Relaxed point defects in Sr3Sc2O6 (I4/mmm)

Each is one defect in a periodic cell, named by the atoms that it adds and removes. Nearby atoms may have rearranged, and its site needn't be the most stable one. Unless it was free, the lattice is the bulk crystal's, which may come from another functional.

Cr in place of one Sc atom (CrO54Sc17Sr27, charge +3), loosely relaxed in r2SCAN:
99
Lattice="12.1694 0 0 0 12.1694 0 6.0847 6.0847 10.0332" pbc="T T T"
Sr 12.166 4.038 0.019
Sr 12.167 8.13 0.017
Sr 4.037 12.166 0.019
Sr 8.129 12.167 0.016
Sr 4.048 4.048 0.112
Sr 8.117 4.049 0.108
Sr 4.048 8.119 0.111
Sr 8.116 8.118 0.109
O 12.169 2.014 1.504
O 12.168 6.085 1.467
O 12.168 10.152 1.502
O 2.014 12.169 1.503
O 6.085 12.17 1.468
O 10.151 12.169 1.498
O 4.045 2.023 1.737
O 8.125 2.024 1.722
O 2.022 4.045 1.735
O 6.085 4.042 1.691
O 10.143 4.044 1.734
O 4.041 6.084 1.694
O 8.128 6.084 1.688
O 2.023 8.125 1.728
O 6.083 8.129 1.691
O 10.143 8.125 1.727
O 4.044 10.145 1.737
O 8.124 10.144 1.726
Sc 1.999 2 2.009
Sc 10.169 1.998 2.009
Sc 1.998 10.169 2.008
Sc 10.169 10.17 2.008
Sc 6.086 1.985 2.055
Sc 1.983 6.086 2.056
Sc 6.086 6.086 2.083
Sc 10.184 6.085 2.055
Sc 6.085 10.185 2.053
Sr 4.04 4.04 3.624
Sr 8.127 4.037 3.628
Sr 4.037 8.129 3.624
Sr 8.13 8.131 3.629
Sr 12.16 12.166 3.618
Sr 12.164 3.992 3.672
Sr 12.165 8.174 3.675
Sr 3.987 12.169 3.67
Sr 8.18 12.168 3.675
O 6.087 6.084 4.045
O 10.255 6.093 4.011
O 14.082 6.089 4.012
O 6.091 10.251 4.01
O 10.279 10.282 3.958
O 14.052 10.287 3.959
O 10.279 14.048 3.959
O 14.046 14.046 3.959
O 6.1 14.088 4.012
O 12.164 3.737 6.076
O 3.905 3.908 6.056
O 8.265 3.911 6.06
O 3.911 8.264 6.056
O 8.264 8.263 6.06
O 12.162 8.432 6.077
O 3.742 12.166 6.075
O 8.422 12.167 6.079
Sr 10.115 10.12 6.331
Sr 14.218 10.115 6.335
O 12.163 12.168 6.264
Sr 10.115 14.22 6.331
Sr 14.22 14.221 6.332
Sr 10.087 6.082 6.385
Sr 14.249 6.086 6.387
Sr 6.088 10.087 6.387
Sr 6.084 14.252 6.387
Sr 6.089 6.087 6.467
Cr 12.166 12.167 7.936
O 12.168 6.083 8
Sc 12.167 8.115 7.984
Sc 8.155 8.155 8.012
Sc 16.183 8.156 8.008
O 6.081 12.17 8.004
Sc 8.113 12.167 7.986
Sc 16.219 12.168 7.984
Sc 8.155 16.183 8.012
Sc 12.166 16.22 7.983
Sc 16.182 16.182 8.009
O 8.149 6.084 8.225
O 16.189 6.084 8.22
O 6.084 8.149 8.225
O 6.084 16.189 8.221
O 10.428 12.169 8.349
O 13.905 12.17 8.344
O 12.167 13.905 8.348
O 12.166 10.431 8.35
O 10.198 8.175 8.493
O 14.139 8.174 8.484
O 8.173 10.198 8.493
O 16.16 10.198 8.489
O 8.173 14.139 8.486
O 16.16 14.14 8.487
O 10.198 16.16 8.493
O 14.138 16.161 8.484
Sr 6.083 6.083 9.979

Cr in place of one Sc atom (CrO54Sc17Sr27, charge +1, atomic moments summing to 1.8 μB), loosely relaxed in r2SCAN:
99
Lattice="12.1694 0 0 0 12.1694 0 6.0847 6.0847 10.0332" pbc="T T T"
Sr 4.056 4.082 0.048
Sr 8.111 4.081 0.047
Sr 12.166 4.059 0.016
Sr 4.054 8.086 0.043
Sr 8.114 8.087 0.043
Sr 12.166 8.104 0.013
O 2.035 12.168 1.466
O 6.085 12.17 1.528
O 10.131 12.168 1.464
O 12.168 2.004 1.586
O 12.167 6.083 1.558
O 12.168 10.162 1.583
O 4.051 2.029 1.688
O 8.117 2.03 1.677
O 6.084 4.055 1.669
O 4.039 6.085 1.694
O 8.129 6.085 1.684
O 6.083 8.115 1.66
O 4.05 10.137 1.688
O 8.117 10.136 1.676
O 2.021 4.042 1.777
O 10.146 4.042 1.781
O 2.02 8.128 1.766
O 10.146 8.128 1.764
Sc 2.012 1.992 2.019
Sc 6.085 2.01 2.027
Sc 10.154 1.991 2.019
Sc 2.011 10.175 2.018
Sc 6.085 10.159 2.022
Sc 10.154 10.176 2.015
Sc 1.995 6.087 2.082
Sc 6.086 6.086 2.069
Sc 10.17 6.087 2.083
Sr 4.08 3.992 3.623
Sr 8.087 3.993 3.627
Sr 4.077 8.177 3.626
Sr 8.09 8.177 3.631
Sr 12.166 4.071 3.667
Sr 12.167 8.102 3.668
Sr 3.991 12.166 3.655
Sr 8.175 12.165 3.66
Sr 12.161 12.168 3.674
O 6.087 6.097 4.034
O 10.339 6.097 4.032
O 13.996 6.087 4.032
O 6.093 10.08 3.981
O 10.157 10.361 3.971
O 14.171 10.372 3.972
O 10.151 13.963 3.972
O 14.175 13.963 3.972
O 6.096 14.246 3.986
O 3.869 3.981 6.038
O 8.302 3.984 6.04
O 3.874 8.191 6.041
O 8.296 8.19 6.043
O 12.164 8.504 6.064
O 4.202 12.164 6.06
O 7.97 12.164 6.064
O 12.164 15.838 6.062
O 12.162 12.165 6.18
Sr 10.068 6.085 6.403
Sr 14.269 6.087 6.404
Sr 6.086 10.228 6.387
Sr 10.151 10.173 6.38
Sr 14.18 10.171 6.382
Sr 6.086 14.107 6.39
Sr 10.156 14.163 6.38
Sr 14.176 14.165 6.381
Sr 6.088 6.085 6.463
Cr 12.167 12.17 7.94
O 12.168 6.085 7.982
Sc 8.146 8.152 7.992
Sc 12.167 8.153 7.974
Sc 16.192 8.152 7.99
Sc 8.122 12.167 8.017
Sc 16.212 12.166 8.012
Sc 8.145 16.188 7.988
Sc 12.166 16.186 7.972
Sc 16.193 16.187 7.987
O 14.122 12.17 8.149
O 16.191 6.085 8.249
O 6.084 8.118 8.228
O 10.213 12.169 8.159
O 6.084 16.221 8.225
O 8.146 6.085 8.253
O 6.082 12.168 8.375
O 12.169 13.943 8.447
O 10.191 8.159 8.478
O 14.145 8.158 8.47
O 8.129 10.158 8.483
O 16.203 10.159 8.48
O 12.168 10.397 8.451
O 8.129 14.179 8.47
O 16.205 14.178 8.468
O 10.19 16.177 8.477
O 14.145 16.178 8.466
Sr 6.083 6.084 9.987
Sr 10.134 6.082 10.027
Sr 14.204 6.083 10.025

Cr in place of one Sc atom (CrO54Sc17Sr27, charge -1, atomic moments summing to 3.2 μB), loosely relaxed in r2SCAN:
99
Lattice="12.1694 0 0 0 12.1694 0 6.0847 6.0847 10.0332" pbc="T T T"
Sr 12.169 4.043 0.026
Sr 4.107 4.09 0.035
Sr 8.058 4.09 0.03
O 12.169 6.082 1.514
O 12.168 10.15 1.513
O 2.028 12.164 1.513
O 6.085 12.161 1.509
O 10.139 12.163 1.505
O 12.168 2.017 1.589
O 2.022 8.129 1.568
O 10.146 8.128 1.557
O 6.08 8.153 1.566
O 4.056 2.035 1.725
O 8.114 2.039 1.697
O 8.141 6.087 1.732
O 4.046 10.144 1.733
O 8.122 10.141 1.69
O 4.028 6.088 1.757
O 6.084 4.048 1.894
O 2.019 4.054 1.885
O 10.15 4.053 1.897
Sc 10.152 1.982 2.049
Sc 6.088 6.137 2.012
Sc 10.174 6.127 2.045
Sc 2.001 10.154 1.985
Sc 6.088 10.154 2.01
Sc 10.163 10.154 1.975
Sc 2.012 1.984 2.053
Sc 6.088 1.971 2.082
Sc 1.991 6.126 2.052
Sr 4.039 4.048 3.574
Sr 8.127 4.049 3.581
Sr 12.167 4.12 3.626
Sr 4.094 8.158 3.647
Sr 8.087 8.157 3.654
Sr 12.163 8.161 3.684
Sr 3.997 12.145 3.661
Sr 8.169 12.139 3.668
Sr 12.162 12.129 3.722
O 10.257 10.211 3.938
O 14.059 10.218 3.947
O 10.313 6.24 3.996
O 14.002 6.22 4.003
O 6.098 6.366 3.984
O 6.107 10.083 3.972
O 10.136 13.938 3.998
O 14.184 13.949 4.004
O 6.102 13.955 4.032
O 12.139 3.86 6.002
O 4.079 4.212 5.975
O 8.113 4.209 5.983
O 3.88 8.218 6.051
O 8.299 8.219 6.057
O 12.158 8.3 6.073
O 4.071 11.952 6.055
O 8.106 11.955 6.06
O 12.162 12.138 6.134
Sr 6.088 6.069 6.391
Sr 10.116 6.153 6.393
Sr 14.218 6.161 6.401
Sr 6.091 10.168 6.372
Sr 10.27 10.234 6.396
Sr 14.059 10.232 6.4
Sr 10.313 14.022 6.433
Sr 14.013 14.022 6.44
Sr 6.084 14.131 6.435
Sc 8.134 16.225 7.933
Sc 12.159 16.2 7.949
Sc 16.202 16.225 7.923
Sc 12.165 8.146 8.025
Sc 8.147 8.158 8.005
Sc 16.196 8.158 8.001
Sc 8.136 12.118 8.008
Sc 16.201 12.118 8.003
O 12.165 6.08 8.174
O 6.085 8.146 8.225
O 8.114 14.174 8.24
O 16.22 14.175 8.236
O 8.123 6.105 8.302
O 16.215 6.105 8.298
O 6.083 12.147 8.308
Cr 12.166 12.148 8.278
O 10.166 12.153 8.341
O 14.169 12.153 8.327
O 12.165 14.157 8.314
O 6.083 16.217 8.288
O 12.167 10.165 8.422
O 10.144 16.214 8.433
O 14.185 16.216 8.39
O 10.162 8.119 8.493
O 14.174 8.119 8.468
O 8.13 10.14 8.606
O 16.207 10.14 8.606
Sr 6.084 6.085 9.97
Sr 10.13 6.077 10.018
Sr 14.206 6.079 10.012
Sr 6.083 14.207 9.983
Sr 10.169 14.163 10.011
Sr 14.163 14.166 10.009

Cr in place of one Sc atom (CrO54Sc17Sr27, atomic moments summing to 2.7 μB), relaxed in r2SCAN:
99
Lattice="12.1694 0 0 0 12.1694 0 6.0847 6.0847 10.0332" pbc="T T T"
Sr 4.067 4.069 0.024
Sr 8.099 4.067 0.022
Sr 4.07 8.099 0.028
Sr 8.096 8.099 0.026
O 12.168 2.012 1.518
O 12.169 6.085 1.53
O 12.168 10.155 1.52
O 2.033 12.169 1.467
O 10.133 12.169 1.466
O 6.084 4.053 1.645
O 6.083 12.172 1.559
O 4.047 2.028 1.723
O 8.122 2.028 1.712
O 2.018 4.041 1.748
O 4.044 6.084 1.704
O 8.126 6.084 1.696
O 6.084 8.114 1.691
O 4.048 10.141 1.727
O 8.12 10.14 1.713
O 10.148 4.04 1.75
O 2.02 8.129 1.767
O 10.145 8.129 1.766
Sc 1.998 1.991 2.01
Sc 6.085 2.012 2.039
Sc 10.168 1.991 2.01
Sc 1.999 10.18 2.013
Sc 6.086 10.165 2.046
Sc 10.167 10.18 2.01
Sc 2.001 6.083 2.057
Sc 6.086 6.078 2.08
Sc 10.166 6.083 2.057
Sr 4.058 4.002 3.626
Sr 8.11 4 3.63
Sr 4.044 8.17 3.615
Sr 8.123 8.174 3.621
Sr 12.165 4.076 3.655
Sr 12.166 8.089 3.654
Sr 3.977 12.171 3.656
Sr 8.186 12.17 3.66
Sr 12.165 12.172 3.732
O 6.09 6.037 4.038
O 10.335 6.082 4.006
O 14 6.079 4.006
O 6.093 10.12 4.003
O 10.196 10.349 3.969
O 14.133 10.352 3.971
O 10.207 13.988 3.966
O 14.123 13.986 3.967
O 6.093 14.251 3.996
O 3.837 3.958 6.024
O 8.333 3.961 6.027
O 3.882 8.174 6.017
O 8.29 8.173 6.022
O 12.163 8.326 6.049
O 12.164 3.837 6.053
O 4.121 12.182 6.063
O 8.049 12.184 6.065
O 12.164 12.161 6.163
Sr 10.121 6.083 6.4
Sr 14.216 6.085 6.401
Sr 6.087 10.23 6.408
Sr 10.24 10.208 6.406
Sr 14.092 10.206 6.407
Sr 6.085 14.116 6.401
Sr 10.233 14.143 6.4
Sr 14.1 14.143 6.4
Sr 6.088 6.101 6.461
Sc 8.151 8.144 7.968
Sc 16.187 8.145 7.964
Sc 12.167 8.152 7.997
Sc 8.137 12.174 8.021
Sc 16.197 12.173 8.019
Sc 8.155 16.191 7.969
Sc 12.166 16.182 8.001
Sc 16.183 16.19 7.966
O 12.168 6.084 8.142
Cr 12.166 12.17 8.055
O 8.122 6.082 8.239
O 16.215 6.082 8.234
O 6.084 8.132 8.2
O 6.084 16.204 8.168
O 12.167 10.223 8.35
O 6.082 12.171 8.331
O 10.206 12.17 8.297
O 14.128 12.17 8.291
O 12.167 14.114 8.365
O 10.164 8.127 8.481
O 14.173 8.126 8.471
O 8.127 10.158 8.457
O 16.206 10.158 8.454
O 8.127 14.184 8.486
O 16.206 14.183 8.484
O 10.167 16.21 8.493
O 14.169 16.21 8.483
Sr 6.082 6.083 9.968
Sr 10.143 6.083 10.019
Sr 14.192 6.083 10.018
Sr 6.08 10.14 10.023
Sr 6.081 14.195 10.028

Cr in place of one Sc atom (CrO54Sc17Sr27, charge +2, atomic moments summing to 0.9 μB), loosely relaxed in r2SCAN:
99
Lattice="12.1694 0 0 0 12.1694 0 6.0847 6.0847 10.0332" pbc="T T T"
Sr 12.165 4.046 0.011
Sr 12.165 8.121 0.009
Sr 4.046 12.167 0.01
Sr 8.121 12.166 0.007
Sr 4.068 4.069 0.075
Sr 8.1 4.068 0.074
Sr 4.067 8.101 0.075
Sr 8.1 8.101 0.073
O 12.168 2.012 1.5
O 12.169 6.085 1.467
O 12.168 10.154 1.498
O 2.012 12.17 1.499
O 6.084 12.17 1.468
O 10.153 12.169 1.497
O 4.045 2.023 1.742
O 8.124 2.023 1.726
O 2.022 4.045 1.738
O 6.084 4.041 1.708
O 10.146 4.045 1.741
O 4.04 6.085 1.71
O 8.128 6.084 1.706
O 2.023 8.125 1.734
O 6.084 8.129 1.707
O 10.144 8.124 1.732
O 4.044 10.146 1.742
O 8.123 10.145 1.731
Sc 2.001 2.002 2.01
Sc 10.166 2.001 2.008
Sc 2 10.167 2.007
Sc 10.166 10.167 2.005
Sc 6.086 1.984 2.055
Sc 1.983 6.086 2.056
Sc 6.085 6.086 2.086
Sc 10.185 6.085 2.055
Sc 6.085 10.186 2.054
Sr 4.032 4.037 3.617
Sr 8.132 4.029 3.619
Sr 4.033 8.134 3.617
Sr 8.136 8.136 3.622
Sr 12.164 12.166 3.622
Sr 12.167 4.001 3.67
Sr 12.163 8.167 3.674
Sr 3.996 12.167 3.669
Sr 8.168 12.171 3.674
O 6.088 6.082 4.046
O 10.269 6.091 4.012
O 14.067 6.091 4.013
O 6.094 10.265 4.011
O 10.279 10.285 3.96
O 14.05 10.286 3.961
O 10.282 14.045 3.961
O 14.046 14.044 3.962
O 6.096 14.076 4.012
O 3.902 3.901 6.049
O 3.904 8.268 6.049
O 12.161 3.777 6.07
O 8.269 3.908 6.05
O 8.266 8.267 6.051
O 12.165 8.394 6.073
O 3.781 12.168 6.07
O 8.385 12.164 6.074
O 12.165 12.169 6.236
Sr 10.119 6.085 6.397
Sr 14.214 6.082 6.4
Sr 6.085 10.12 6.398
Sr 10.136 10.136 6.357
Sr 14.2 10.136 6.358
Sr 6.088 14.213 6.401
Sr 10.131 14.2 6.357
Sr 14.198 14.202 6.358
Sr 6.088 6.088 6.468
Cr 12.167 12.169 7.911
O 12.165 6.084 8.044
Sc 12.166 8.142 7.993
Sc 8.153 8.153 8.002
Sc 16.185 8.153 8
O 6.083 12.167 8.048
Sc 8.141 12.168 7.995
Sc 16.195 12.167 7.992
Sc 8.153 16.184 8.002
Sc 12.166 16.196 7.991
Sc 16.183 16.184 8
O 8.141 6.084 8.219
O 16.195 6.084 8.214
O 6.084 8.142 8.219
O 6.083 16.195 8.213
O 12.168 10.377 8.355
O 10.373 12.169 8.353
O 13.961 12.17 8.35
O 12.167 13.963 8.353
O 10.184 8.157 8.493
O 14.152 8.156 8.482
O 8.155 10.184 8.491
O 16.179 10.184 8.487
O 8.155 14.152 8.487
O 16.179 14.152 8.483
O 10.184 16.18 8.49
O 14.151 16.18 8.482
Sr 6.082 6.083 9.967

One interstitial H atom (HO24Sc8Sr12, net moment 1 μB), relaxed in r2SCAN with the lattice free:
45
Lattice="-2.0657 2.0411 10.0095 -6.0794 -2.0453 -9.9847 -2.07 -6.1483 10.0137" pbc="T T T"
Sr -6.064 -1.903 -6.423
O -6.195 -2.321 -4.033
Sc -6.105 -2.067 -2.089
O -4.086 -2.058 -1.778
O -6.123 -4.105 -1.575
Sr -4.073 -0.044 -0.038
O -8.155 -6.162 1.574
O -4.101 -2.071 1.584
O -6.159 -0.048 1.582
O -6.141 -4.105 1.734
O -2.028 -0.014 1.699
Sc -2.066 -2.067 1.786
Sc -6.11 -6.181 1.981
Sc -6.106 -2.058 2.123
O -8.187 -2.088 2.271
Sr -8.123 -4.306 3.596
Sr -4.077 -4.066 3.594
Sr -4.064 -0.05 3.649
O -6.255 -6.243 3.938
O -2.339 -2.082 4.014
H -1.372 -2.091 4.024
O -5.687 -1.997 4.018
O -4.116 -4.353 5.99
O -8.182 -3.822 5.975
O -4.005 0.191 6.064
Sr -5.986 -6.204 6.379
Sr -6.191 -2.043 6.357
Sr -2.058 -2.022 6.513
Sc -8.167 -4.095 7.913
Sc -4.116 -4.127 7.93
O -8.178 -6.153 8.149
Sc -4.086 -0.006 8.078
O -4.091 -2.082 8.181
O -6.146 -4.106 8.333
O -2.065 -4.097 8.31
O -4.11 -6.128 8.385
O -2.021 -0.018 8.371
Sr -2.09 -6.131 9.931
Sr -2.078 -2.083 9.982
Sr -6.141 -2.042 9.965
O -6.156 -4.132 11.682
O -4.11 -2.091 11.687
Sc -4.118 -4.126 12.009
O -3.938 -4.114 13.956
Sr -4.231 -4.15 16.362

One interstitial Na atom (NaO54Sc18Sr27, charge +1), loosely relaxed in r2SCAN:
100
Lattice="12.1694 0 0 0 12.1694 0 6.0847 6.0847 10.0332" pbc="T T T"
Sr 8.117 0.02 0.002
Sr 8.066 8.128 0.052
O 4.042 2.038 1.537
O 12.168 2.037 1.458
O 2.006 4.052 1.462
O 4.05 6.043 1.481
O 4.053 10.198 1.486
O 2.008 12.194 1.529
O 6.094 4.052 1.565
O 10.138 4.069 1.551
O 12.167 6.141 1.601
O 12.167 10.102 1.621
O 6.098 12.193 1.595
O 10.137 12.175 1.584
O 2.108 8.118 1.716
O 6.011 8.12 1.693
O 8.118 2.041 1.842
O 8.109 6.133 1.81
O 8.11 10.108 1.802
Sc 2.013 2.043 1.909
Sc 2.057 6.029 1.933
Sc 2.059 10.207 1.949
Sc 6.056 2.042 2.013
Sc 10.178 2.041 1.988
Sc 6.023 6.043 2.004
Sc 6.028 10.197 2.013
Sc 10.163 6.074 2.159
Sc 10.158 10.164 2.169
O 10.167 8.12 2.383
Sr 7.738 8.106 3.523
Sr 12.572 8.106 3.496
Sr 8.161 4.047 3.613
Sr 4.041 8.122 3.612
Sr 8.174 12.209 3.614
Sr 4.022 4.01 3.66
Sr 12.185 4.022 3.665
Sr 4.012 12.248 3.651
Sr 12.175 12.225 3.658
O 14.227 5.994 3.901
O 14.244 10.225 3.913
O 10.334 14.215 3.947
O 14.206 14.222 3.878
O 5.901 6.101 3.971
O 5.915 10.115 3.982
O 5.84 14.23 3.956
O 10.237 5.697 4.083
O 10.201 10.524 4.102
Na 10.205 8.152 4.709
O 8.319 7.997 5.883
O 12.164 8.152 5.925
O 8.026 3.927 6.03
O 3.739 8.103 5.991
O 8.038 12.412 6.017
O 12.338 3.926 6.069
O 3.941 3.955 6.084
O 3.954 12.316 6.079
O 12.319 12.305 6.069
Sr 14.207 6.044 6.34
Sr 14.195 10.182 6.344
Sr 6.062 14.22 6.329
Sr 14.183 14.213 6.291
Sr 6.046 6.011 6.412
Sr 6.01 10.241 6.428
Sr 10.169 14.213 6.363
Sr 10.131 5.888 6.486
Sr 10.181 10.372 6.51
Sc 8.134 8.112 7.833
Sc 12.165 8.122 7.906
Sc 16.163 8.118 7.923
Sc 8.082 12.238 7.967
Sc 12.221 12.224 8.025
Sc 16.18 12.227 8.046
Sc 8.081 16.188 7.989
Sc 12.215 16.203 8.02
O 6.071 8.125 8.072
Sc 16.183 16.198 8.051
O 8.108 10.17 8.156
O 10.144 12.223 8.232
O 10.143 16.196 8.228
O 8.107 6.074 8.274
O 12.154 6.083 8.258
O 16.212 6.085 8.292
O 10.145 8.128 8.312
O 12.159 10.17 8.263
O 16.208 10.164 8.257
O 6.057 12.195 8.326
O 6.055 16.222 8.336
O 14.16 8.124 8.486
O 14.195 12.184 8.547
O 8.086 14.211 8.536
O 12.195 14.211 8.511
O 14.194 16.242 8.546
O 16.205 14.211 8.651
Sr 6.057 6.081 9.983
Sr 10.143 6.127 9.972
Sr 10.147 10.119 9.967
Sr 14.201 10.144 10.028
Sr 6.05 10.162 9.972
Sr 6.108 14.208 10.025
Sr 10.145 14.207 10.013

One O vacancy (O53Sc18Sr27), relaxed in r2SCAN:
98
Lattice="12.1694 0 0 0 12.1694 0 -18.2541 -18.2541 10.0332" pbc="T T T"
Sr 4.056 0 0.016
Sr 8.113 0 0.016
Sr 0 4.056 0.014
Sr 0 8.112 0.014
Sr 0 0 0.077
O 6.085 4.062 1.503
O 4.062 6.084 1.507
O 8.107 6.084 1.507
O 6.085 8.107 1.503
O 4.067 -2.028 1.556
O 8.102 -2.028 1.556
O 4.067 2.027 1.556
O 8.102 2.027 1.556
O -2.028 4.067 1.551
O 2.028 4.067 1.551
O -2.028 8.102 1.551
O 2.028 8.102 1.551
O 0 -2.03 1.885
O -2.03 0 1.892
O 2.03 0 1.892
O 6.085 0 1.874
O 0 2.029 1.885
O 0 6.084 1.867
Sc 6.085 6.084 1.894
Sc 6.085 -2.068 2.004
Sc 6.085 2.067 2.004
Sc -2.066 6.084 2.002
Sc 2.066 6.084 2.002
Sc -2.076 -2.078 2.083
Sc 2.076 -2.078 2.083
Sc -2.076 2.077 2.083
Sc 2.076 2.077 2.083
Sr 0 0 3.521
Sr 0 -4.089 3.625
Sr -4.088 0 3.622
Sr 4.088 0 3.622
Sr 0 4.088 3.625
Sr -4.106 -4.108 3.667
Sr 4.105 -4.108 3.667
Sr -4.106 4.107 3.667
Sr 4.105 4.107 3.667
O -6.085 -6.085 3.868
O -2.233 -6.085 3.946
O 2.233 -6.085 3.946
O -6.085 -2.239 3.948
O -6.085 2.238 3.948
O -2.234 -2.243 4.017
O 2.234 -2.243 4.017
O -2.234 2.242 4.017
O 2.234 2.242 4.017
O 0 -7.85 6.022
O 0 -4.32 6.022
O -7.854 0 6.019
O -4.316 0 6.019
O -7.975 -7.97 6.092
O -4.195 -7.97 6.092
O -7.975 -4.2 6.092
O -4.195 -4.2 6.092
Sr -6.085 -10.12 6.349
Sr -10.121 -6.085 6.347
Sr -6.085 -6.085 6.295
Sr -2.048 -6.085 6.347
Sr -6.085 -2.05 6.349
Sr -10.042 -10.04 6.434
Sr -2.128 -10.04 6.434
Sr -10.042 -2.13 6.434
Sr -2.128 -2.13 6.434
Sc -12.17 -12.17 7.913
Sc -8.06 -12.17 7.958
Sc -4.11 -12.17 7.958
Sc -12.17 -8.059 7.96
Sc -8.069 -8.068 8.042
Sc -4.1 -8.068 8.042
Sc -12.17 -4.112 7.96
Sc -8.069 -4.102 8.042
Sc -4.1 -4.102 8.042
O -12.17 -14.212 8.167
O -14.211 -12.17 8.171
O -10.128 -12.17 8.171
O -12.17 -10.128 8.167
O -8.099 -14.213 8.278
O -4.07 -14.213 8.278
O -8.099 -10.126 8.278
O -4.07 -10.126 8.278
O -14.213 -8.099 8.282
O -10.127 -8.099 8.282
O -14.213 -4.071 8.282
O -10.127 -4.071 8.282
O -6.085 -12.17 8.575
O -6.085 -8.102 8.576
O -12.17 -6.085 8.582
O -8.102 -6.085 8.582
O -4.067 -6.085 8.582
O -6.085 -4.068 8.576
Sr -14.197 -14.197 9.975
Sr -10.142 -14.197 9.975
Sr -14.197 -10.143 9.975
Sr -10.142 -10.143 9.975
